Relaxed structures from a DFT study of a regular Si-Si bond near the interface of SiO2 on Si(001)

They can include metastable forms and reference structures, such as a clean host or a free molecule. Learned potentials proposed many of the starting structures, and made any amorphous part.

A reaction's end (H8O86Si166), relaxed in r2SCAN:
260
Lattice="12.1738 0 0 0 12.1738 0 -0.3008 0.1299 29.8115" pbc="T T T"
Si 9.338 11.251 0.121
O 3.801 1.383 0.17
O 5.592 5.968 0.208
H 9.142 7.053 0.332
O 10.359 10.026 0.391
Si 2.252 0.926 0.516
Si 11.943 7.699 0.509
Si 2.63 9.006 0.458
Si 7.093 6.553 0.554
Si 7.082 10.57 0.61
Si 5.271 1.915 0.684
Si 11.887 3.891 0.722
Si 4.151 5.455 0.775
Si 9.54 3.23 0.881
O 9.909 0.207 1.119
Si 2.34 11.01 1.702
Si 10.912 9.375 1.815
Si 6.091 0.08 1.92
Si 1.081 2.409 1.942
Si 8.308 4.96 1.879
Si 12.069 5.884 1.929
Si 3.446 7.342 1.939
Si 7.141 8.548 1.858
Si 4.72 3.661 2.12
Si 9.647 1.367 2.252
Si 0.478 10.404 3.121
Si 9.018 9.043 3.242
Si 4.163 11.573 3.17
Si 10.155 5.567 3.275
Si 1.668 6.653 3.311
Si 5.312 7.985 3.261
Si 7.773 0.678 3.438
Si 2.846 3.081 3.367
Si 6.595 4.28 3.359
Si 11.559 1.778 3.462
Si 3.506 1.192 4.611
Si 10.825 3.706 4.639
Si 5.969 6.154 4.642
Si 1.056 8.564 4.562
Si 4.725 9.791 4.63
Si 8.418 10.917 4.62
Si 2.315 4.906 4.729
Si 9.605 7.323 4.716
Si 12.095 12.085 4.709
Si 7.166 2.488 4.765
Si 1.733 0.574 6.037
Si 5.307 1.836 6.025
Si 0.461 4.305 6.034
Si 4.166 5.515 6.033
Si 7.774 6.72 6.05
Si 11.456 7.963 6.014
Si 2.892 9.148 5.969
Si 6.577 10.351 5.997
Si 10.222 11.532 6.022
Si 9.032 3.075 6.05
Si 9.636 1.219 7.367
Si 1.092 2.445 7.355
Si 4.743 3.671 7.386
Si 8.402 4.893 7.408
Si 12.058 6.132 7.387
Si 3.533 7.343 7.372
Si 7.175 8.545 7.403
Si 10.829 9.745 7.418
Si 2.323 10.942 7.397
Si 5.968 12.184 7.367
Si 7.799 0.631 8.725
Si 11.453 1.842 8.735
Si 2.914 3.068 8.73
Si 1.718 6.715 8.743
Si 4.15 11.563 8.742
Si 6.571 4.266 8.757
Si 10.237 5.512 8.752
Si 5.357 7.929 8.763
Si 9.003 9.134 8.778
Si 0.49 10.371 8.761
Si 3.532 1.238 10.085
Si 7.207 2.45 10.111
Si 10.866 3.68 10.105
Si 2.339 4.888 10.11
Si 5.959 6.086 10.133
Si 9.607 7.295 10.142
Si 1.091 8.533 10.099
Si 4.76 9.758 10.117
Si 8.405 10.992 10.103
Si 12.066 12.214 10.113
Si 5.364 1.837 11.443
Si 2.921 9.129 11.443
Si 1.717 0.65 11.478
Si 9.034 3.094 11.471
Si 0.537 4.264 11.475
Si 4.141 5.484 11.519
Si 7.785 6.67 11.515
Si 11.45 7.912 11.467
Si 6.583 10.389 11.468
Si 10.232 11.614 11.46
Si 9.657 1.288 12.826
Si -0.059 6.088 12.821
Si 7.164 8.541 12.798
Si 10.811 9.757 12.778
Si 2.307 10.954 12.771
Si 5.968 12.218 12.834
Si 1.161 2.472 12.896
Si 4.787 3.628 12.852
Si 8.42 4.856 12.927
Si 3.508 7.339 12.856
Si 8.97 9.185 14.13
Si 0.481 10.316 14.102
Si 4.114 11.543 14.14
Si 7.806 0.744 14.167
Si 11.473 1.889 14.222
Si 10.332 5.499 14.201
Si 5.348 7.97 14.176
Si 3.032 2.999 14.29
Si 6.555 4.219 14.292
Si 1.717 6.687 14.258
Si 8.35 11.059 15.439
Si -0.115 12.144 15.438
Si 5.957 6.16 15.508
Si 9.706 7.393 15.453
Si 3.572 1.092 15.641
Si 2.498 4.882 15.605
Si 1.038 8.538 15.573
Si 4.748 9.773 15.563
Si 10.904 3.697 15.652
Si 7.138 2.388 15.764
Si 7.926 6.591 16.669
Si 10.258 11.43 16.733
Si 1.763 0.093 16.831
Si 6.42 10.926 16.776
Si 8.875 3.554 16.919
Si 0.676 4.31 16.923
Si 11.241 8.458 16.904
Si 2.815 9.337 16.852
Si 5.526 1.044 17.008
Si 4.291 5.563 17.043
O 8.273 5.065 17.155
O 10.706 9.948 17.273
O 2.305 10.809 17.353
O 0.388 5.779 17.569
H 4.785 4.332 17.731
H 10.008 0.144 17.9
O 7.829 7.628 17.927
O 1.267 0.769 18.228
O 1.049 3.357 18.201
O 3.055 8.403 18.198
O 6.863 10.166 18.176
O 11.369 7.847 18.416
O 9.22 3.118 18.464
Si 4.138 7.286 18.697
Si 11.732 6.338 18.835
Si 7.013 8.689 18.825
O 10.382 5.478 18.988
O 5.525 8.081 18.989
Si 1.601 2.104 19.059
Si 4.625 1.355 19.221
O 3.213 2.198 19.244
Si 9.687 4.167 19.621
O 4.354 12.037 19.845
O 0.478 6.283 20.144
O 5.644 2.158 20.2
O 3.743 6.706 20.192
O 7.825 8.858 20.206
O 0.822 2.004 20.474
O 10.796 3.441 20.507
O 8.445 4.675 20.493
H 2.182 11.011 20.669
O 6.117 5.76 20.839
O 8.038 1.509 21.064
H 2.448 7.98 21.093
O 8.744 11.185 21.148
Si 3.508 11.428 21.116
O 10.628 0.905 21.163
Si 11.574 2.23 21.207
Si 4.752 6.381 21.448
Si 6.586 2.052 21.512
Si 8.164 9.724 21.529
Si 7.304 4.949 21.576
Si 0.602 6.901 21.629
Si 9.14 0.484 21.661
O 1.718 8.063 21.715
O 4.28 10.17 21.781
O 11.353 7.538 22.031
O 6.752 3.534 22.142
O 3.384 0.424 22.235
O 5.095 7.744 22.231
O 4.105 5.278 22.434
O 9.28 9.023 22.435
O 6.799 9.829 22.378
O 5.917 1.08 22.634
O 0.927 5.647 22.603
O 11.821 2.7 22.736
Si 5.305 9.289 22.652
O 7.791 5.846 22.838
Si 4.406 1.162 23.242
O 10 4.606 23.241
Si 10.455 8.225 23.167
O 9.048 0.608 23.276
O 4.005 2.72 23.254
Si 3.97 4.26 23.688
Si 11.057 3.561 23.875
Si 8.996 5.688 23.91
O 9.776 7.086 24.11
O 11.383 9.172 24.106
Si 1.173 5.339 24.164
O 5.079 9.418 24.259
O 11.347 0.264 24.4
O 2.532 4.512 24.371
Si 9.906 0.973 24.589
O 4.33 0.449 24.703
O -0.031 4.403 24.731
O 10.178 2.556 24.785
O 5.103 4.521 24.825
O 1.275 6.742 24.947
O 1.776 12.021 24.915
O 8.472 5.179 25.345
O 4.859 7.052 25.251
Si 5.526 8.501 25.522
Si 0.286 12.179 25.531
O 7.154 8.459 25.675
Si 11.265 9.41 25.713
Si 3.147 12.277 25.757
O 9.143 0.46 25.897
O 9.669 9.487 25.948
Si 5.016 5.631 26.006
O -0.162 10.766 26.213
Si 1.194 7.403 26.421
O 0.351 1.32 26.508
O -0.231 8.168 26.504
O 2.357 8.515 26.59
Si 8.212 9.281 26.598
O 2.947 1.385 26.736
O 3.353 11.003 26.724
Si 7.86 5.136 26.834
O 7.55 10.745 26.818
O 6.381 5.792 26.855
O 4.925 9.016 26.935
O 3.775 5.261 26.967
Si 8.307 12.133 27.165
O 7.554 3.617 27.273
Si 3.423 9.498 27.304
Si 1.575 1.918 27.425
O 1.738 3.538 27.538
O 1.367 6.186 27.489
O 7.235 1.065 27.642
Si 2.427 4.992 27.825
O 8.905 5.901 27.835
O 8.494 8.521 28.001
Si 7.292 2.496 28.398
O 9.307 11.842 28.4
Si 9.221 7.253 28.707
O 1.258 1.216 28.856
O 10.815 7.481 28.933
O 3.198 9.442 28.908
H 7.11 6.939 28.96
H -0.188 4.226 29.118
O 5.9 2.603 29.243
H 6.018 10.526 29.158
O 8.574 2.625 29.369
O 2.84 5.094 29.389
O 0.879 8.505 29.799

A reaction's end (H8O86Si166), relaxed in HSE06:
260
Lattice="12.1738 0 0 0 12.1738 0 -0.3008 0.1299 29.8115" pbc="T T T"
O 0.954 8.324 0.041
Si 9.409 11.283 0.148
O 6.034 5.935 0.181
O 3.832 1.366 0.262
Si 2.445 8.96 0.406
O 10.464 10.123 0.515
Si 2.276 0.922 0.571
Si 5.305 1.911 0.739
Si 4.504 5.517 0.662
Si 7.485 6.589 0.715
Si 11.717 7.679 0.666
Si 7.174 10.602 0.682
Si 11.921 3.91 0.777
Si 9.577 3.297 0.939
O 9.931 0.343 1.034
Si 2.332 10.98 1.708
Si 3.539 7.342 1.81
Si 7.224 8.591 1.945
Si 6.138 0.086 1.975
Si 1.129 2.431 1.982
Si 12.113 5.873 2.015
Si 10.923 9.44 1.954
Si 4.822 3.72 2.109
Si 8.445 4.97 2.092
Si 9.684 1.408 2.253
Si 5.337 8.015 3.244
Si 0.532 10.415 3.194
Si 4.187 11.557 3.17
Si 1.79 6.646 3.264
Si 2.925 3.132 3.352
Si 6.653 4.285 3.434
Si 10.274 5.557 3.431
Si 9.051 9.095 3.352
Si 7.828 0.696 3.47
Si 11.601 1.786 3.483
Si 3.556 1.213 4.586
Si 1.146 8.546 4.56
Si 4.764 9.801 4.645
Si 10.897 3.68 4.725
Si 2.378 4.925 4.738
Si 6.003 6.186 4.651
Si 8.455 10.961 4.692
Si -0.036 12.107 4.748
Si 7.22 2.489 4.815
Si 9.668 7.352 4.785
Si 1.792 0.607 6.039
Si 5.344 1.834 6.036
Si 11.541 7.975 6.036
Si 2.944 9.155 5.989
Si 6.605 10.369 6.026
Si 9.079 3.079 6.101
Si 0.539 4.312 6.068
Si 4.216 5.534 6.05
Si 7.81 6.741 6.071
Si 10.272 11.556 6.067
Si 9.679 1.23 7.411
Si 1.156 2.457 7.38
Si 4.786 3.679 7.389
Si 8.438 4.91 7.425
Si -0.062 6.14 7.406
Si 3.578 7.354 7.391
Si 7.214 8.561 7.421
Si 10.892 9.757 7.433
Si 2.368 10.963 7.395
Si 5.995 12.195 7.39
Si 7.831 0.639 8.741
Si 11.504 1.861 8.75
Si 2.968 3.08 8.747
Si 6.608 4.275 8.763
Si 10.279 5.527 8.757
Si 1.763 6.729 8.757
Si 5.398 7.94 8.776
Si 9.052 9.145 8.78
Si 0.54 10.396 8.769
Si 4.181 11.574 8.756
Si -0.067 0.058 10.121
Si 3.569 1.247 10.096
Si 7.239 2.461 10.116
Si 10.903 3.695 10.109
Si 2.379 4.9 10.115
Si 5.993 6.093 10.136
Si 9.643 7.306 10.141
Si 1.13 8.55 10.098
Si 4.792 9.767 10.121
Si 8.443 10.999 10.103
Si 5.398 1.848 11.446
Si 2.954 9.139 11.443
Si 1.752 0.665 11.482
Si 9.068 3.105 11.464
Si 0.573 4.277 11.471
Si 4.175 5.496 11.52
Si 7.82 6.677 11.508
Si 11.484 7.928 11.459
Si 6.617 10.399 11.461
Si 10.265 11.63 11.455
Si 9.684 1.3 12.819
Si 4.809 3.638 12.846
Si -0.03 6.102 12.805
Si 3.535 7.347 12.849
Si 7.192 8.55 12.781
Si 10.836 9.77 12.763
Si 2.335 10.963 12.763
Si 6.003 12.226 12.824
Si 1.19 2.486 12.891
Si 8.448 4.862 12.916
Si 8.993 9.202 14.108
Si 0.504 10.325 14.082
Si 4.144 11.557 14.119
Si 7.832 0.751 14.157
Si 11.499 1.904 14.207
Si 10.359 5.51 14.178
Si 1.74 6.696 14.242
Si 5.377 7.98 14.154
Si 3.053 3.014 14.283
Si 6.58 4.223 14.274
Si 9.723 7.404 15.417
Si 8.374 11.068 15.427
Si -0.097 12.152 15.409
Si 5.978 6.165 15.476
Si 1.056 8.545 15.548
Si 4.777 9.787 15.531
Si 3.591 1.099 15.616
Si 10.925 3.714 15.631
Si 2.504 4.895 15.597
Si 7.148 2.392 15.743
Si 7.945 6.596 16.632
Si 10.286 11.431 16.712
Si 1.778 0.099 16.795
Si 2.839 9.354 16.803
Si 6.441 10.929 16.758
Si 8.887 3.56 16.877
Si 0.685 4.32 16.924
Si 11.254 8.456 16.87
Si 5.534 1.042 16.988
Si 4.311 5.573 17.002
O 8.294 5.07 17.107
O 10.742 9.951 17.236
O 2.33 10.82 17.305
O 0.405 5.768 17.611
H 4.799 4.348 17.702
H 10.044 0.137 17.885
O 7.85 7.634 17.886
O 3.087 8.422 18.14
O 1.269 0.756 18.194
O 1.049 3.335 18.172
O 6.878 10.158 18.152
O 9.214 3.112 18.418
O 11.341 7.834 18.375
Si 4.154 7.299 18.638
Si 11.702 6.341 18.837
Si 7.033 8.679 18.795
Si 1.583 2.085 19.037
O 10.367 5.462 18.98
O 5.548 8.067 18.95
Si 4.6 1.333 19.197
O 3.194 2.182 19.232
Si 9.662 4.148 19.589
O 4.31 12.016 19.803
O 3.723 6.718 20.116
O 5.626 2.111 20.18
O 0.392 6.335 20.18
O 7.841 8.825 20.181
O 0.776 1.975 20.436
O 8.403 4.645 20.442
O 10.751 3.402 20.48
H 2.118 11.009 20.6
O 6.074 5.729 20.8
O 10.583 0.867 21.14
O 7.993 1.453 21.087
H 2.395 7.942 21.074
O 8.725 11.139 21.131
Si 3.451 11.395 21.056
Si 11.528 2.191 21.174
Si 4.703 6.36 21.378
Si 6.544 2.018 21.505
Si 7.265 4.92 21.527
Si 8.118 9.693 21.517
Si 9.108 0.432 21.658
Si 0.524 6.95 21.661
O 1.707 8.041 21.737
O 4.199 10.109 21.686
O 6.718 3.509 22.099
O 11.316 7.662 22.068
O 3.339 0.363 22.201
O 5.045 7.704 22.191
O 3.996 5.245 22.302
O 6.713 9.814 22.289
O 9.177 9.015 22.507
O 5.848 1.08 22.635
O 0.772 5.687 22.638
Si 5.229 9.26 22.577
O 11.762 2.647 22.706
O 7.764 5.813 22.781
Si 4.324 1.149 23.203
O 3.893 2.698 23.162
O 9.964 4.57 23.208
Si 10.371 8.233 23.228
O 9.025 0.523 23.274
Si 3.87 4.245 23.566
Si 10.993 3.502 23.843
Si 8.945 5.637 23.87
O 9.717 7.031 24.1
Si 1.067 5.303 24.168
O 11.248 9.149 24.238
O 4.991 9.428 24.176
O 2.454 4.514 24.274
O 11.279 0.241 24.492
Si 9.83 0.934 24.603
O 4.224 0.475 24.678
O 10.085 2.52 24.743
O -0.088 4.306 24.72
O 5.036 4.535 24.656
O 1.119 6.652 25.034
O 1.672 12.03 24.957
O 4.8 7.066 25.157
O 8.394 5.1 25.282
Si 5.418 8.527 25.453
O 7.038 8.524 25.643
Si 0.207 12.161 25.628
Si 3.061 0.133 25.75
Si 11.166 9.372 25.848
O 9.044 0.455 25.907
Si 4.942 5.62 25.853
O 9.579 9.42 26.135
O -0.246 10.741 26.302
Si 1.11 7.37 26.475
O 2.237 8.529 26.475
O 0.306 1.303 26.608
O 11.856 8.126 26.638
O 2.898 1.418 26.729
O 6.279 5.735 26.738
Si 8.064 9.273 26.657
O 3.262 11.032 26.712
Si 7.748 5.072 26.755
O 3.681 5.229 26.763
O 4.769 9.023 26.853
O 7.467 10.763 26.865
O 7.456 3.56 27.223
Si 3.269 9.509 27.233
Si 8.291 12.109 27.217
Si 1.554 1.934 27.479
O 1.743 3.556 27.634
O 1.407 6.215 27.591
O 7.293 1.05 27.797
Si 2.489 5.005 27.817
O 8.722 5.884 27.766
O 8.152 8.465 28.052
Si 7.293 2.528 28.445
O 9.344 11.75 28.389
Si 8.731 7.146 28.813
O 2.928 9.434 28.815
O 1.296 1.224 28.912
H 5.431 8.361 28.91
H -0.155 4.274 29.179
H 6.105 10.596 29.234
O 5.902 2.598 29.284
O 3.186 5.154 29.274
O 8.561 2.829 29.391
O 10.253 7.424 29.356
H 5.141 8.471 29.583

A reaction's end (H8O86Si166), relaxed in HSE06:
260
Lattice="12.1738 0 0 0 12.1738 0 -0.3008 0.1299 29.8115" pbc="T T T"
O 1.168 8.382 0.022
Si 9.346 11.266 0.144
O 3.808 1.373 0.21
O 5.603 5.983 0.25
H 9.143 7.041 0.36
O 10.37 10.051 0.426
Si 2.257 0.928 0.545
Si 11.93 7.708 0.533
Si 2.621 9.01 0.47
Si 7.106 6.559 0.583
Si 7.094 10.576 0.64
Si 5.277 1.911 0.708
Si 11.886 3.896 0.762
Si 4.158 5.462 0.786
Si 9.541 3.244 0.917
O 9.9 0.231 1.134
Si 2.341 11.011 1.723
Si 10.913 9.385 1.841
Si 6.094 0.08 1.947
Si 8.312 4.972 1.911
Si 3.444 7.347 1.949
Si 7.149 8.554 1.881
Si 1.083 2.411 1.969
Si 12.067 5.895 1.953
Si 4.722 3.665 2.131
Si 9.644 1.376 2.277
Si 0.483 10.405 3.142
Si 4.165 11.572 3.188
Si 10.158 5.575 3.298
Si 1.671 6.659 3.325
Si 5.311 7.989 3.271
Si 9.021 9.046 3.264
Si 2.851 3.086 3.383
Si 6.594 4.284 3.375
Si 7.774 0.68 3.461
Si 11.561 1.779 3.48
Si 3.507 1.194 4.62
Si 10.827 3.709 4.649
Si 1.06 8.567 4.577
Si 4.726 9.791 4.643
Si 8.419 10.919 4.637
Si 2.317 4.911 4.739
Si 5.968 6.159 4.651
Si 9.607 7.329 4.736
Si 12.095 12.085 4.724
Si 7.165 2.493 4.779
Si 1.735 0.577 6.044
Si 5.306 1.838 6.033
Si 0.462 4.307 6.04
Si 4.167 5.519 6.041
Si 11.461 7.967 6.026
Si 2.894 9.149 5.979
Si 6.577 10.352 6.007
Si 10.222 11.533 6.033
Si 9.034 3.079 6.057
Si 7.773 6.723 6.058
Si 9.635 1.223 7.37
Si 1.093 2.448 7.357
Si 4.743 3.674 7.389
Si 8.402 4.896 7.411
Si 12.06 6.133 7.391
Si 3.534 7.345 7.378
Si 7.175 8.546 7.409
Si 10.831 9.747 7.425
Si 2.324 10.945 7.401
Si 5.968 12.187 7.371
Si 7.799 0.634 8.724
Si 11.453 1.845 8.733
Si 2.914 3.07 8.729
Si 1.718 6.716 8.743
Si 4.15 11.566 8.743
Si 6.572 4.268 8.756
Si 10.238 5.514 8.751
Si 5.357 7.93 8.765
Si 9.004 9.135 8.78
Si 0.491 10.375 8.762
Si 12.065 0.044 10.108
Si 3.531 1.24 10.081
Si 7.207 2.451 10.106
Si 10.866 3.681 10.101
Si 2.339 4.888 10.105
Si 5.959 6.086 10.129
Si 9.606 7.295 10.138
Si 1.091 8.534 10.093
Si 4.76 9.76 10.112
Si 8.406 10.994 10.098
Si 5.363 1.839 11.435
Si 2.92 9.13 11.433
Si 1.715 0.653 11.47
Si 9.034 3.094 11.462
Si 0.537 4.263 11.466
Si 4.14 5.483 11.51
Si 7.785 6.668 11.507
Si 11.45 7.912 11.458
Si 6.583 10.392 11.458
Si 10.231 11.617 11.452
Si 9.655 1.29 12.815
Si 4.784 3.629 12.841
Si -0.06 6.088 12.806
Si 3.507 7.338 12.841
Si 7.163 8.542 12.779
Si 10.811 9.759 12.762
Si 2.305 10.955 12.755
Si 5.97 12.22 12.821
Si 1.161 2.473 12.887
Si 8.418 4.853 12.916
Si 8.968 9.19 14.106
Si 0.482 10.315 14.084
Si 4.113 11.546 14.117
Si 7.805 0.747 14.154
Si 11.472 1.888 14.208
Si 10.332 5.496 14.182
Si 1.716 6.686 14.238
Si 5.348 7.97 14.152
Si 3.03 3.001 14.278
Si 6.552 4.216 14.278
Si 9.704 7.395 15.421
Si 8.352 11.06 15.418
Si -0.115 12.14 15.418
Si 5.955 6.161 15.483
Si 4.747 9.777 15.53
Si 3.571 1.088 15.619
Si 10.902 3.697 15.634
Si 2.494 4.886 15.589
Si 1.042 8.536 15.551
Si 7.13 2.387 15.75
Si 7.925 6.596 16.637
Si 6.416 10.926 16.743
Si 10.261 11.42 16.711
Si 1.765 0.085 16.806
Si 2.822 9.335 16.824
Si 8.868 3.559 16.895
Si 0.676 4.303 16.908
Si 11.241 8.449 16.872
Si 5.518 1.034 16.991
Si 4.293 5.563 17.016
O 8.273 5.071 17.115
O 10.712 9.939 17.237
O 2.31 10.803 17.319
O 0.384 5.759 17.572
H 4.783 4.332 17.703
H 10.014 0.125 17.884
O 7.832 7.638 17.889
O 6.85 10.161 18.139
O 1.273 0.756 18.204
O 1.061 3.334 18.164
O 3.077 8.399 18.161
O 9.198 3.129 18.442
O 11.359 7.834 18.379
Si 4.151 7.283 18.672
Si 11.717 6.334 18.82
Si 7.018 8.691 18.793
Si 1.601 2.089 19.036
O 10.371 5.474 18.979
O 5.54 8.068 18.965
Si 4.615 1.329 19.216
O 3.211 2.182 19.23
Si 9.676 4.163 19.604
O 4.327 12.023 19.851
O 0.447 6.295 20.138
O 5.647 2.118 20.188
O 3.757 6.706 20.167
O 7.834 8.873 20.168
O 0.809 1.993 20.444
O 10.784 3.42 20.472
O 8.447 4.669 20.492
H 2.166 11.002 20.704
O 6.129 5.767 20.838
O 8.031 1.486 21.083
H 2.441 7.967 21.056
Si 3.496 11.423 21.134
O 10.622 0.897 21.159
Si 11.566 2.221 21.183
O 8.751 11.175 21.158
Si 4.755 6.38 21.43
Si 6.577 2.034 21.508
Si 8.159 9.714 21.508
Si 7.303 4.938 21.571
Si 0.591 6.925 21.613
Si 9.143 0.471 21.672
O 1.704 8.088 21.661
O 4.271 10.171 21.8
O 11.353 7.561 22.035
O 6.738 3.523 22.113
O 3.382 0.421 22.249
O 5.075 7.739 22.224
O 6.79 9.809 22.344
O 4.109 5.268 22.403
O 9.26 9.002 22.42
O 5.906 1.083 22.643
O 0.936 5.682 22.59
Si 5.301 9.279 22.649
O 11.815 2.703 22.706
O 7.785 5.81 22.847
O 10 4.6 23.243
Si 10.437 8.224 23.166
O 9.066 0.597 23.286
Si 4.398 1.166 23.253
O 4 2.722 23.257
Si 3.972 4.267 23.668
Si 11.066 3.556 23.857
Si 8.994 5.673 23.914
Si 1.179 5.352 24.144
O 9.761 7.077 24.095
O 11.346 9.174 24.116
O 2.537 4.53 24.344
O 5.101 9.406 24.256
O 11.355 0.265 24.426
Si 9.915 0.973 24.6
O 4.318 0.463 24.717
O -0.016 4.4 24.697
O 10.196 2.554 24.775
O 5.102 4.539 24.801
O 1.278 6.741 24.947
O 1.773 12.024 24.938
O 4.861 7.059 25.276
O 8.487 5.173 25.357
Si 5.527 8.508 25.537
Si 0.287 12.171 25.558
O 7.149 8.475 25.711
Si 11.259 9.399 25.724
Si 3.143 12.284 25.775
O 9.149 0.474 25.91
Si 5.019 5.626 26.001
O 9.669 9.47 25.988
O -0.165 10.753 26.22
Si 1.201 7.399 26.419
O 0.355 1.301 26.547
O -0.225 8.158 26.501
O 2.354 8.517 26.595
Si 8.211 9.287 26.633
O 3.343 11.009 26.737
O 2.945 1.385 26.758
Si 7.867 5.135 26.842
O 6.386 5.778 26.844
O 7.568 10.758 26.843
O 4.912 9.033 26.939
O 3.785 5.233 26.958
Si 8.324 12.146 27.185
O 7.561 3.623 27.298
Si 3.41 9.504 27.312
Si 1.577 1.915 27.452
O 1.389 6.182 27.483
O 1.741 3.535 27.559
O 7.259 1.079 27.666
Si 2.443 4.986 27.827
O 8.899 5.913 27.843
O 8.479 8.524 28.035
Si 7.302 2.506 28.425
O 9.316 11.852 28.423
Si 9.212 7.255 28.729
O 1.269 1.224 28.887
O 3.178 9.443 28.914
H 7.117 6.924 28.983
O 10.802 7.491 28.959
H -0.196 4.225 29.156
H 6.026 10.529 29.192
O 5.909 2.59 29.268
O 8.574 2.657 29.4
O 2.867 5.107 29.384
